Relaxed structures: P61 In2Se3(10-10) on R-3m KErS2(0001)

1 cell of In2Se3(10-10) on 10 of KErS2(0001), with [1-210] along [1-100]; the film is strained by +3.0% and −4.3% in the plane and +1.5% along its normal. The learned potential PET-MAD placed the film on the substrate, for up to three pairs of terminations. DFT then relaxed up to 6 Å on each side of the interface, with the rest of the substrate held and the rest of the film rigid, and the same atoms of each slab alone.

The interface (30 Er, 48 In, 30 K, 60 S and 72 Se atoms), relaxed in r2SCAN+rVV10:
240
Lattice="-5.9693 -3.4464 0 9.9488 -17.2319 0 0 0 61.44" pbc="T T F"
K 5.946 -17.247 6.511
K 3.956 -13.8 6.511
K 1.967 -10.354 6.511
K -0.023 -6.907 6.511
K -2.013 -3.461 6.511
S 3.98 -18.379 8.401
S 1.99 -14.932 8.401
S 5.966 -14.935 8.369
S 0.001 -11.486 8.401
S 3.976 -11.489 8.369
S -1.989 -8.04 8.401
S 1.986 -8.043 8.369
S -3.979 -4.593 8.401
S -0.004 -4.596 8.369
S -1.993 -1.15 8.369
Er 3.96 -16.094 9.904
Er 7.972 -16.078 9.866
Er 1.97 -12.648 9.904
Er 5.982 -12.631 9.866
Er -0.02 -9.201 9.904
Er 3.993 -9.185 9.866
Er -2.009 -5.755 9.904
Er 2.003 -5.739 9.866
Er -3.999 -2.308 9.904
Er 0.013 -2.292 9.866
S 5.982 -17.223 11.392
S 3.992 -13.776 11.392
S 7.945 -13.792 11.394
S 2.003 -10.33 11.392
S 5.955 -10.346 11.394
S 0.013 -6.884 11.392
S 3.966 -6.9 11.394
S 1.976 -3.453 11.394
S -1.977 -3.437 11.392
S -0.014 -0.007 11.394
K 3.979 -18.381 13.53
K 1.99 -14.934 13.53
K 5.969 -14.934 13.53
K 0 -11.488 13.53
K 3.979 -11.488 13.53
K -1.99 -8.041 13.53
K 1.99 -8.041 13.53
K -3.98 -4.595 13.53
K 0 -4.595 13.53
K -1.99 -1.149 13.53
S 3.979 -16.083 15.695
S 7.959 -16.083 15.695
S 1.99 -12.637 15.695
S 5.969 -12.637 15.695
S 0 -9.19 15.695
S 3.98 -9.19 15.695
S -1.99 -5.744 15.695
S 1.99 -5.744 15.695
S -3.98 -2.298 15.695
S 0 -2.298 15.695
Er 5.969 -17.232 17.163
Er 3.979 -13.786 17.163
Er 7.959 -13.786 17.163
Er 1.99 -10.339 17.163
Er 5.969 -10.339 17.163
Er 0 -6.893 17.163
Er 3.979 -6.893 17.163
Er -1.99 -3.446 17.163
Er 1.99 -3.446 17.163
Er 0 0 17.163
S 3.979 -18.381 18.632
S 1.99 -14.934 18.632
S 5.969 -14.934 18.632
S 0 -11.488 18.632
S 3.979 -11.488 18.632
S -1.99 -8.041 18.632
S 1.99 -8.041 18.632
S -3.98 -4.595 18.632
S 0 -4.595 18.632
S -1.99 -1.149 18.632
K 3.979 -16.083 20.796
K 7.959 -16.083 20.796
K 1.99 -12.637 20.796
K 5.969 -12.637 20.796
K 0 -9.19 20.796
K 3.98 -9.19 20.796
K -1.99 -5.744 20.796
K 1.99 -5.744 20.796
K -3.98 -2.298 20.796
K 0 -2.298 20.796
S 6.003 -17.252 22.946
S 0.009 -13.772 22.891
S 3.97 -13.815 22.889
S 7.945 -13.806 22.924
S 1.959 -10.298 22.91
S -0.027 -6.895 23.014
S 3.95 -6.861 22.984
S -5.916 -3.472 22.998
S -1.941 -3.458 23.05
S 1.961 -3.448 23.064
Er 7.981 -18.343 24.337
Er 3.942 -18.248 24.35
Er 3.972 -11.487 24.346
Er 5.872 -14.83 24.429
Er 0.018 -11.522 24.424
Er 1.952 -14.896 24.485
Er 2.02 -8.1 24.495
Er 0.055 -4.751 24.502
Er -3.89 -4.645 24.461
Er -1.986 -8.119 24.553
S 3.986 -16.095 25.844
S 7.972 -16.104 25.847
S 2.004 -12.604 25.786
S 5.939 -12.615 25.803
S 3.992 -9.252 25.858
S 0.006 -9.225 25.947
S 5.961 -19.524 25.977
S 1.991 -5.788 25.998
S -1.96 -5.734 25.984
S -0.014 -2.085 26.12
In 3.936 -20.486 27.155
K 3.908 -11.742 28.07
K -1.932 -3.539 28.137
K 5.818 -17.03 28.177
K -1.326 -10.936 28.204
K 0.071 -7.056 28.153
Se 3.34 -19.163 29.207
Se 5.918 -14.069 29.217
Se 0.891 -13.451 29.158
In 1.591 -15.756 29.91
Se 7.41 -18.621 30.659
In 5.022 -19.528 31.092
Se -0.165 -5.488 31.06
Se -4.18 -4.878 31.239
Se -0.431 -10.078 31.258
In 0.954 -12.228 31.431
Se 3.543 -11.697 31.389
Se 3.411 -16.293 31.55
In 4.695 -14.091 31.48
In -1.847 -3.656 31.698
Se 3.601 -19.582 33.349
Se -2.813 -8.12 33.288
Se 6.175 -13.496 33.501
Se 2.61 -8.85 33.522
In 0.647 -5.17 33.511
In -1.344 -10.622 33.631
In -5.185 -4.683 33.646
In 4.466 -11.115 33.774
Se 0.482 -12.925 33.87
Se -0.945 -3.08 34.068
Se 6.611 -17.16 35.177
Se 2.929 -16.054 35.39
Se -3.354 -4.724 35.431
In 4.343 -18.298 35.548
In 5.158 -14.677 35.567
In 1.36 -8.523 35.715
In -2.184 -7.433 35.687
Se 3.403 -12.301 35.818
Se 0.12 -6.183 35.875
Se -0.761 -9.919 36.083
Se -1.22 -2.5 37.369
In 7.649 -17.047 37.558
Se 0.584 -13.577 37.567
In -4.762 -5.095 37.584
In 1.775 -15.944 37.725
Se 4.082 -19.557 37.762
In 4.056 -10.788 37.782
Se 2.884 -8.42 37.811
Se 2.337 -4.284 37.813
Se 6.182 -14.502 37.952
Se 0.144 -6.516 39.633
Se 6.461 -17.837 39.783
Se 3.177 -15.3 39.779
Se -0.402 -10.662 39.834
In -2.015 -2.802 39.805
In -2.374 -6.846 39.873
In 1.448 -12.996 39.999
In 1.614 -9.058 40.037
Se -3.834 -4.636 40.02
Se 3.408 -11.331 40.221
Se 3.626 -18.883 41.506
Se 5.914 -14.33 41.719
Se -0.37 -3.001 41.76
In 7.327 -16.575 41.878
In 2.174 -16.401 41.896
In -1.624 -10.246 42.044
In 0.801 -5.71 42.016
Se 0.418 -14.024 42.148
Se -2.865 -7.906 42.204
Se 2.224 -8.196 42.413
Se -4.204 -4.223 43.698
In 4.665 -18.77 43.887
Se 3.568 -11.854 43.896
In -1.778 -3.372 43.913
Se 7.067 -17.834 44.091
In 4.76 -14.221 44.054
In 1.071 -12.511 44.112
Se -0.1 -10.143 44.14
Se -0.648 -6.007 44.142
Se 3.197 -16.226 44.281
Se -2.84 -8.239 45.962
Se 3.476 -19.56 46.112
Se 6.162 -13.577 46.108
In -5 -4.525 46.134
Se 2.582 -8.939 46.163
In 0.611 -5.123 46.202
In 4.433 -11.272 46.328
Se -0.849 -2.913 46.349
In -1.371 -10.781 46.366
Se 0.423 -13.054 46.551
Se 6.611 -17.16 47.835
Se 2.929 -16.054 48.048
Se -3.354 -4.724 48.089
In 4.343 -18.298 48.207
In 5.158 -14.677 48.225
In -2.184 -7.433 48.345
In 1.36 -8.523 48.374
Se 3.403 -12.301 48.477
Se 0.12 -6.183 48.534
Se -0.761 -9.919 48.742
Se 0.721 -13.579 50.055
Se -1.179 -2.595 50.072
In -4.924 -4.76 50.155
In 7.522 -17.225 50.292
Se 3.94 -19.49 50.419
In 1.801 -16.071 50.407
In 4.21 -10.756 50.375
Se 2.277 -4.45 50.363
Se 2.906 -8.458 50.472
Se 6.04 -14.48 50.628
Se 0.079 -6.777 51.873
In -2.462 -6.687 52.199
In 2.042 -13.296 52.298
Se -3.867 -4.572 52.545
In 1.45 -9.196 52.558
In -1.959 -2.679 52.583
Se 6.801 -17.661 52.694
Se 2.866 -15.608 52.714
Se -0.225 -11.181 52.776
Se 3.479 -11.243 52.846
In 0.672 -5.479 54.03
In 3.889 -6.761 54.082
Se -2.853 -7.853 54.569
Se -0.758 -3.556 54.734
Se 1.814 -7.992 54.921

The strained slab of P61 In2Se3(10-10) alone (48 In and 72 Se atoms), relaxed in r2SCAN+rVV10:
120
Lattice="-5.9693 -3.4464 0 9.9488 -17.2319 0 0 0 40.32" pbc="T T F"
Se 3.63 -18.411 7.204
Se 1.116 -13.978 7.386
Se 5.855 -14.318 7.531
In 7.501 -16.166 8.036
In 2.038 -16.192 8.098
Se 7.417 -18.253 9.344
Se -4.318 -4.255 9.252
Se -0.427 -10.354 9.411
Se -0.226 -5.919 9.406
In 0.922 -12.511 9.529
In 4.859 -18.691 9.571
Se 3.52 -11.789 9.563
In -1.832 -4.064 9.823
In 4.651 -14.068 9.91
Se 3.451 -16.31 10.259
Se -2.798 -8.097 11.482
Se 3.497 -19.602 11.642
Se 6.326 -13.63 11.742
Se 2.584 -8.765 11.694
In 0.696 -5.224 11.713
In -5.096 -4.643 11.73
In -1.155 -10.735 11.819
Se 0.468 -13.129 12.043
In 4.201 -10.957 11.952
Se -0.912 -3.037 12.053
Se 6.605 -17.165 13.377
Se 2.924 -16.058 13.59
Se -3.359 -4.729 13.631
In 4.337 -18.303 13.748
In 5.153 -14.682 13.767
In 1.355 -8.527 13.915
In -2.189 -7.437 13.887
Se 3.398 -12.305 14.018
Se 0.115 -6.187 14.075
Se -0.766 -9.924 14.283
Se -1.225 -2.505 15.569
In 7.644 -17.051 15.758
Se 0.579 -13.582 15.767
In -4.767 -5.1 15.784
In 1.77 -15.948 15.925
Se 4.077 -19.561 15.962
In 4.051 -10.793 15.983
Se 2.879 -8.425 16.011
Se 2.332 -4.288 16.013
Se 6.176 -14.507 16.152
Se 0.139 -6.52 17.833
Se 6.456 -17.842 17.983
Se 3.172 -15.305 17.979
Se -0.407 -10.666 18.034
In -2.02 -2.806 18.005
In -2.379 -6.851 18.073
In 1.443 -13 18.199
In 1.608 -9.062 18.237
Se -3.839 -4.641 18.22
Se 3.402 -11.335 18.421
Se 3.621 -18.888 19.706
Se 5.909 -14.335 19.919
Se -0.375 -3.005 19.96
In 7.322 -16.579 20.078
In 2.168 -16.405 20.096
In -1.629 -10.25 20.244
In 0.796 -5.714 20.216
Se 0.413 -14.028 20.348
Se -2.87 -7.91 20.404
Se 2.219 -8.2 20.613
Se -4.209 -4.228 21.898
In 4.659 -18.774 22.087
Se 3.563 -11.859 22.096
In -1.783 -3.377 22.113
Se 7.062 -17.838 22.291
In 4.755 -14.225 22.254
In 1.066 -12.516 22.312
Se -0.105 -10.148 22.34
Se -0.653 -6.011 22.342
Se 3.192 -16.23 22.481
Se -2.845 -8.243 24.162
Se 3.471 -19.565 24.312
Se 6.157 -13.582 24.309
In -5.005 -4.529 24.334
Se 2.577 -8.943 24.363
In 0.606 -5.128 24.402
In 4.428 -11.277 24.528
Se -0.854 -2.918 24.549
In -1.376 -10.785 24.566
Se 0.418 -13.058 24.751
Se 6.605 -17.165 26.035
Se 2.924 -16.058 26.248
Se -3.359 -4.729 26.289
In 4.337 -18.303 26.407
In 5.153 -14.682 26.425
In -2.189 -7.437 26.545
In 1.355 -8.527 26.574
Se 3.398 -12.305 26.677
Se 0.115 -6.187 26.734
Se -0.766 -9.924 26.942
Se 0.716 -13.583 28.255
Se -1.184 -2.6 28.272
In -4.929 -4.765 28.355
In 7.517 -17.229 28.492
Se 3.935 -19.494 28.619
In 1.796 -16.075 28.607
In 4.205 -10.761 28.575
Se 2.272 -4.455 28.563
Se 2.901 -8.462 28.672
Se 6.035 -14.485 28.828
Se 0.074 -6.782 30.073
In -2.467 -6.692 30.399
In 2.037 -13.3 30.498
Se -3.873 -4.577 30.745
In 1.445 -9.201 30.758
In -1.964 -2.684 30.783
Se 6.795 -17.666 30.895
Se 2.861 -15.612 30.914
Se -0.23 -11.186 30.976
Se 3.474 -11.248 31.046
In 0.667 -5.483 32.23
In 3.884 -6.765 32.282
Se -2.858 -7.857 32.769
Se -0.764 -3.56 32.934
Se 1.809 -7.997 33.121

The interface (30 Er, 48 In, 30 K, 60 S and 72 Se atoms), relaxed in r2SCAN+rVV10:
240
Lattice="-5.9693 -3.4464 0 9.9488 -17.2319 0 0 0 60.48" pbc="T T F"
K 5.946 -17.247 6.658
K 3.956 -13.8 6.658
K 1.967 -10.354 6.658
K -0.023 -6.907 6.658
K -2.013 -3.461 6.658
S 3.98 -18.379 8.549
S 1.99 -14.932 8.549
S 5.966 -14.935 8.516
S 0.001 -11.486 8.549
S 3.976 -11.489 8.516
S -1.989 -8.04 8.549
S 1.986 -8.043 8.516
S -3.979 -4.593 8.549
S -0.004 -4.596 8.516
S -1.993 -1.15 8.516
Er 7.972 -16.078 10.013
Er 5.982 -12.631 10.013
Er 3.993 -9.185 10.013
Er 2.003 -5.739 10.013
Er 0.013 -2.292 10.013
Er 3.96 -16.094 10.052
Er 1.97 -12.648 10.052
Er -0.02 -9.201 10.052
Er -2.009 -5.755 10.052
Er -3.999 -2.308 10.052
S 5.982 -17.223 11.54
S 3.992 -13.776 11.54
S 7.945 -13.792 11.541
S 2.003 -10.33 11.54
S 5.955 -10.346 11.541
S 0.013 -6.884 11.54
S 3.966 -6.9 11.541
S 1.976 -3.453 11.541
S -1.977 -3.437 11.54
S -0.014 -0.007 11.541
K 3.979 -18.381 13.678
K 1.99 -14.934 13.678
K 5.969 -14.934 13.678
K 0 -11.488 13.678
K 3.979 -11.488 13.678
K -1.99 -8.041 13.678
K 1.99 -8.041 13.678
K -3.98 -4.595 13.678
K 0 -4.595 13.678
K -1.99 -1.149 13.678
S 3.979 -16.083 15.843
S 7.959 -16.083 15.843
S 1.99 -12.637 15.843
S 5.969 -12.637 15.843
S 0 -9.19 15.843
S 3.98 -9.19 15.843
S -1.99 -5.744 15.843
S 1.99 -5.744 15.843
S -3.98 -2.298 15.843
S 0 -2.298 15.843
Er 5.969 -17.232 17.311
Er 3.979 -13.786 17.311
Er 7.959 -13.786 17.311
Er 1.99 -10.339 17.311
Er 5.969 -10.339 17.311
Er 0 -6.893 17.311
Er 3.979 -6.893 17.311
Er -1.99 -3.446 17.311
Er 1.99 -3.446 17.311
Er 0 0 17.311
S 3.979 -18.381 18.779
S 1.99 -14.934 18.779
S 5.969 -14.934 18.779
S 0 -11.488 18.779
S 3.979 -11.488 18.779
S -1.99 -8.041 18.779
S 1.99 -8.041 18.779
S -3.98 -4.595 18.779
S 0 -4.595 18.779
S -1.99 -1.149 18.779
K 3.979 -16.083 20.944
K 7.959 -16.083 20.944
K 1.99 -12.637 20.944
K 5.969 -12.637 20.944
K 0 -9.19 20.944
K 3.98 -9.19 20.944
K -1.99 -5.744 20.944
K 1.99 -5.744 20.944
K -3.98 -2.298 20.944
K 0 -2.298 20.944
S 1.995 -17.223 23.116
S 5.968 -17.22 23.115
S 9.908 -17.23 23.112
S 3.981 -13.773 23.126
S -1.968 -10.363 23.067
S 1.978 -10.357 23.11
S 5.936 -10.361 23.124
S 0.017 -6.883 23.057
S -2.023 -3.451 23.096
S 1.971 -3.419 23.066
Er 5.972 -14.914 24.437
Er 4.046 -18.454 24.509
Er 1.934 -14.806 24.525
Er -1.98 -8.058 24.511
Er 3.869 -11.374 24.612
Er 1.981 -7.989 24.622
Er -3.986 -4.667 24.629
Er 0.045 -4.636 24.605
Er -1.959 -1.29 24.569
Er -0.048 -11.426 24.669
S 5.947 -19.48 26.043
S 3.978 -9.178 26.015
S -0.004 -9.147 26.037
S -1.989 -5.787 25.977
S 2.029 -5.715 25.982
S -0.024 -2.296 26.024
S 3.891 -16.087 26.066
S 7.92 -16.023 26.087
S 6.032 -12.739 26.106
S 1.996 -12.641 26.064
In 7.925 -13.825 27.217
K -1.952 -3.61 27.986
K 5.838 -17.117 28.184
K 2.21 -10.04 28.313
K -2.076 -8.026 28.257
K 3.191 -14.103 28.528
Se 4.963 -11.845 29.476
Se 0.833 -5.018 29.586
Se 2.699 -17.5 29.664
Se -0.8 -10.878 29.655
Se 8.019 -18.174 30.179
Se -4.139 -4.211 30.19
In 3.872 -19.774 30.446
In -0.21 -13.229 30.365
In 0.27 -2.718 30.623
Se 5.486 -15.05 31.415
Se 1.991 -8.527 31.584
Se 1.962 -13.381 31.818
Se -1.737 -7.525 31.834
In -0.297 -9.767 31.905
In 0.55 -6.115 31.923
In 6.481 -17.317 32.139
In 3.226 -15.998 32.157
Se -1.149 -3.811 32.481
Se 4.33 -18.611 32.723
Se 4.055 -11.136 33.796
In 0.56 -13.789 33.996
In 3.027 -8.454 34
Se -4.079 -4.986 34.004
Se -0.502 -11.01 34.136
Se 8.051 -17.069 34.219
Se 1.637 -16.387 34.19
In -2.924 -7.386 34.165
Se 1.547 -6.001 34.35
In -0.619 -2.138 34.289
Se 5.402 -15.172 36.068
In 3.242 -11.459 36.24
Se 1.77 -9.262 36.218
Se -1.514 -6.725 36.214
Se 4.856 -19.319 36.269
In 2.884 -15.503 36.308
In -3.243 -4.42 36.434
In 6.871 -17.715 36.472
Se 1.424 -13.293 36.455
Se -1.284 -2.755 36.657
Se -1.065 -10.308 37.941
Se 4.888 -11.658 38.195
Se 1.223 -5.755 38.154
In 2.636 -8 38.313
In -2.518 -7.825 38.331
In 3.633 -18.903 38.48
In 6.058 -14.367 38.451
Se 2.393 -16.563 38.64
Se -4.273 -5.449 38.583
Se 7.482 -16.853 38.848
Se 1.053 -12.88 40.134
In 3.48 -12.029 40.348
In -0.027 -10.195 40.322
Se -1.123 -3.279 40.331
Se 2.376 -9.258 40.527
In 0.068 -5.646 40.489
In -3.62 -3.936 40.547
Se 5.157 -18.8 40.576
Se 4.61 -14.664 40.577
Se -1.494 -7.65 40.716
Se 2.417 -16.896 42.398
Se -1.215 -10.985 42.548
Se 1.471 -5.002 42.544
Se 7.84 -17.595 42.598
In 5.868 -13.78 42.637
In 0.258 -13.182 42.569
In 3.887 -19.438 42.801
Se 4.409 -11.57 42.784
In -0.259 -2.697 42.763
Se -4.268 -4.479 42.986
Se 1.919 -8.585 44.271
Se 1.903 -13.381 44.525
Se -1.762 -7.479 44.483
In -0.349 -9.723 44.642
In 0.467 -6.102 44.66
In 6.618 -17.18 44.809
In 3.074 -16.09 44.78
Se -1.288 -3.726 44.912
Se 5.378 -14.84 44.969
Se 4.497 -18.576 45.177
Se 4.038 -11.157 46.463
In 0.495 -13.752 46.677
In 2.958 -8.472 46.651
Se -4.107 -5.002 46.661
In -2.916 -7.369 46.818
Se 8.142 -17.077 46.905
Se 1.625 -16.387 46.906
Se -0.609 -10.982 46.856
In -0.635 -2.213 46.876
Se 1.49 -5.927 47.045
Se 5.427 -15.175 48.846
Se 1.678 -9.222 48.811
Se -1.534 -6.672 48.847
In 3.21 -11.387 48.893
Se 4.867 -19.38 48.98
In 2.902 -15.604 49.021
In 6.859 -17.713 49.137
Se 1.486 -13.332 49.137
In -3.281 -4.399 49.084
Se -1.289 -2.744 49.322
Se -1.014 -10.188 50.315
Se 1.066 -5.673 50.481
In 2.691 -7.819 50.749
In -2.698 -7.789 50.887
Se 4.627 -11.034 50.97
In 3.811 -19.054 51.325
Se 2.433 -16.723 51.326
In 6.162 -14.679 51.311
Se -4.193 -5.439 51.308
Se 7.556 -16.992 51.557
In 3.194 -12.474 52.536
In 0.022 -9.957 52.698
In 0.13 -6.189 52.901
In -3.016 -3.75 52.865
Se 1.978 -8.178 53.249
Se 4.606 -14.423 53.314
Se -1.778 -8.001 53.343
Se 5.271 -19.18 53.443
Se 0.874 -12.219 53.55
Se -0.718 -3.97 53.901

The strained slab of P61 In2Se3(10-10) alone (48 In and 72 Se atoms), relaxed in r2SCAN+rVV10:
120
Lattice="-5.9693 -3.4464 0 9.9488 -17.2319 0 0 0 38.4" pbc="T T F"
Se 4.821 -12.31 6.884
Se -4.737 -3.95 7.138
Se -0.911 -11.33 7.295
Se 2.866 -16.816 7.376
Se 7.136 -16.734 7.406
Se 1.144 -4.81 7.543
In 6.325 -14.168 7.852
In 5.818 -10.22 7.885
In 3.642 -19.331 7.979
In 0.229 -2.558 8.215
Se 2.011 -8.737 9.181
Se 1.893 -13.485 9.441
In -0.3 -9.999 9.405
Se -1.636 -7.631 9.424
In 0.706 -6.406 9.485
Se -1.855 -2.77 9.707
In 6.605 -17.418 9.892
In 3.222 -15.974 9.856
Se 5.506 -14.832 10.242
Se 4.375 -18.594 10.38
Se 4.034 -11.195 11.407
In 0.516 -13.781 11.643
In 3.002 -8.537 11.607
Se -4.082 -5.103 11.573
In -2.846 -7.485 11.73
Se -0.549 -11.053 11.752
Se 1.62 -16.39 11.878
Se 1.485 -5.997 11.943
In -0.665 -2.039 11.885
Se 8.138 -16.905 11.981
Se 5.399 -15.198 13.684
Se 1.767 -9.288 13.834
Se -1.517 -6.751 13.83
Se 4.853 -19.345 13.884
In 2.881 -15.529 13.924
In 3.24 -11.485 13.856
In -3.246 -4.446 14.05
In 6.869 -17.741 14.088
Se 1.421 -13.319 14.07
Se -1.286 -2.781 14.272
Se -1.068 -10.334 15.557
Se 4.885 -11.684 15.811
Se 1.22 -5.781 15.77
In 2.633 -8.026 15.928
In -2.52 -7.851 15.947
In 3.631 -18.929 16.095
In 6.056 -14.393 16.067
Se -4.276 -5.475 16.198
Se 2.39 -16.589 16.255
Se 7.479 -16.879 16.463
Se 1.051 -12.906 17.749
In -0.029 -10.221 17.938
Se -1.125 -3.305 17.947
In 3.477 -12.055 17.964
Se 2.373 -9.284 18.142
In 0.066 -5.671 18.105
Se 5.155 -18.826 18.191
Se 4.607 -14.69 18.193
In -3.623 -3.962 18.163
Se -1.497 -7.676 18.332
Se 2.415 -16.922 20.013
Se 7.837 -17.621 20.214
In 0.255 -13.208 20.185
Se -1.218 -11.011 20.163
Se 1.468 -5.028 20.159
In 5.866 -13.806 20.253
In 3.884 -19.464 20.417
Se 4.406 -11.596 20.4
In -0.261 -2.723 20.379
Se -4.271 -4.505 20.601
Se 1.917 -8.611 21.886
Se 1.901 -13.407 22.14
Se -1.764 -7.504 22.099
In -0.351 -9.749 22.258
In 0.464 -6.128 22.276
In 6.615 -17.206 22.424
In 3.071 -16.116 22.396
Se -1.291 -3.752 22.528
Se 5.375 -14.866 22.584
Se 4.494 -18.602 22.793
Se 4.035 -11.183 24.079
In 0.493 -13.778 24.293
In 2.955 -8.498 24.267
Se -4.11 -5.028 24.276
In -2.919 -7.395 24.434
Se 8.139 -17.103 24.52
Se 1.622 -16.413 24.522
Se -0.612 -11.008 24.471
In -0.638 -2.239 24.492
Se 1.488 -5.953 24.661
Se 1.676 -9.248 26.427
Se 5.425 -15.201 26.461
In 3.208 -11.413 26.509
Se -1.537 -6.698 26.463
Se 4.864 -19.405 26.596
In 2.899 -15.63 26.637
In -3.283 -4.425 26.7
In 6.856 -17.739 26.753
Se 1.484 -13.358 26.753
Se -1.292 -2.77 26.938
Se -1.016 -10.214 27.931
Se 1.063 -5.699 28.097
In 2.688 -7.845 28.365
In -2.701 -7.815 28.502
Se 4.625 -11.059 28.585
In 3.808 -19.08 28.94
Se 2.43 -16.749 28.942
In 6.16 -14.705 28.926
Se -4.196 -5.465 28.924
Se 7.553 -17.018 29.173
In 3.191 -12.5 30.152
In 0.019 -9.983 30.313
In 0.128 -6.214 30.517
In -3.019 -3.776 30.48
Se 4.603 -14.449 30.929
Se 1.975 -8.204 30.865
Se -1.78 -8.027 30.959
Se 5.268 -19.206 31.058
Se 0.871 -12.245 31.165
Se -0.721 -3.996 31.516
